Relaxed structures: Pb(001) on Nb-ended Nb2AlC(0001) (211 MAX structure)

The metal film is strained to fit the substrate, and the learned potential PET-MAD placed it. DFT then relaxed the substrate's upper half and the film's two nearest planes, with the rest of the film rigid.

The substrate's slab alone (24 Al, 24 C and 48 Nb atoms), relaxed in r2SCAN+rVV10:
96
Lattice="6.1979 5.3676 0 -6.1979 10.7351 0 0 0 33.0635" pbc="T T F"
Al 0 1.789 5.5
Al -1.549 4.473 5.5
Al 1.55 4.473 5.5
Al 4.649 4.473 5.5
Al -3.099 7.157 5.5
Al 0 7.157 5.5
Al 3.099 7.157 5.5
Al -4.648 9.841 5.5
Al -1.549 9.841 5.5
Al 1.55 9.841 5.5
Al -3.099 12.524 5.5
Al 0 12.525 5.5
Nb 0.003 3.58 7.708
Nb 3.102 3.58 7.708
Nb -1.547 6.263 7.708
Nb 1.552 6.263 7.708
Nb 4.651 6.263 7.708
Nb -3.096 8.947 7.708
Nb 0.003 8.947 7.708
Nb 3.102 8.947 7.708
Nb -4.646 11.631 7.708
Nb -1.547 11.631 7.708
Nb 1.552 11.631 7.708
Nb 0.003 14.315 7.708
C 0.001 0 8.96
C -1.548 2.684 8.96
C 1.551 2.684 8.96
C -3.098 5.368 8.96
C 0.001 5.368 8.96
C 3.1 5.368 8.96
C -4.647 8.052 8.96
C -1.548 8.052 8.96
C 1.551 8.052 8.96
C -3.098 10.736 8.96
C 0.001 10.736 8.96
C -1.548 13.419 8.96
Nb 0 1.789 10.206
Nb -1.55 4.473 10.206
Nb 1.55 4.473 10.206
Nb 4.649 4.473 10.206
Nb -3.099 7.157 10.206
Nb 0 7.157 10.206
Nb 3.099 7.157 10.206
Nb -4.648 9.841 10.206
Nb -1.55 9.841 10.206
Nb 1.55 9.841 10.206
Nb -3.099 12.524 10.206
Nb 0 12.524 10.206
Al 0 3.578 12.439
Al 3.099 3.578 12.439
Al -1.55 6.262 12.439
Al 1.55 6.262 12.439
Al 4.648 6.262 12.439
Al -3.099 8.946 12.439
Al 0 8.946 12.439
Al 3.099 8.946 12.439
Al -4.648 11.63 12.439
Al -1.549 11.63 12.439
Al 1.55 11.63 12.439
Al 0 14.313 12.439
Nb 0 1.787 14.69
Nb -1.549 4.471 14.69
Nb 1.55 4.471 14.69
Nb 4.649 4.471 14.69
Nb -3.099 7.155 14.69
Nb 0 7.155 14.69
Nb 3.099 7.155 14.69
Nb -4.648 9.839 14.69
Nb -1.549 9.839 14.69
Nb 1.55 9.839 14.69
Nb -3.099 12.523 14.69
Nb 0 12.523 14.69
C -1.548 2.682 15.952
C 1.551 2.682 15.952
C -3.098 5.366 15.952
C 0.001 5.366 15.952
C 3.1 5.366 15.952
C -4.647 8.05 15.952
C -1.549 8.05 15.952
C 1.55 8.05 15.952
C -6.197 10.733 15.952
C -3.098 10.733 15.952
C 0.001 10.733 15.952
C -1.548 13.417 15.952
Nb 0.001 3.577 17.129
Nb 3.1 3.577 17.129
Nb -1.548 6.26 17.129
Nb 1.551 6.26 17.129
Nb 4.65 6.26 17.129
Nb -3.098 8.944 17.129
Nb 0.001 8.944 17.129
Nb 3.1 8.944 17.129
Nb -4.647 11.628 17.129
Nb -1.548 11.628 17.129
Nb 1.551 11.628 17.129
Nb 0.001 14.312 17.129

The strained film alone (32 Pb atoms), relaxed in r2SCAN+rVV10:
32
Lattice="6.1979 5.3676 0 -6.1979 10.7351 0 0 0 33.0635" pbc="T T F"
Pb 0.66 1.717 19.373
Pb 2.21 5.072 19.373
Pb -0.889 6.414 19.373
Pb -3.988 7.755 19.373
Pb 3.759 8.426 19.373
Pb 0.66 9.768 19.373
Pb -2.439 11.11 19.373
Pb -0.889 14.465 19.373
Pb 2.984 2.724 21.661
Pb -0.115 4.065 21.661
Pb 4.534 6.078 21.661
Pb 1.435 7.42 21.661
Pb -1.664 8.762 21.661
Pb -4.763 10.104 21.661
Pb 2.984 10.775 21.661
Pb -0.115 12.117 21.661
Pb 0.661 1.719 24.281
Pb 2.211 5.074 24.281
Pb -0.888 6.416 24.281
Pb -3.987 7.757 24.281
Pb 3.76 8.428 24.281
Pb 0.661 9.77 24.281
Pb -2.438 11.112 24.281
Pb -0.888 14.467 24.281
Pb 2.986 2.725 26.758
Pb -0.113 4.067 26.758
Pb 4.535 6.08 26.758
Pb 1.436 7.422 26.758
Pb -1.663 8.764 26.758
Pb -4.762 10.106 26.758
Pb 2.986 10.777 26.758
Pb -0.113 12.119 26.758
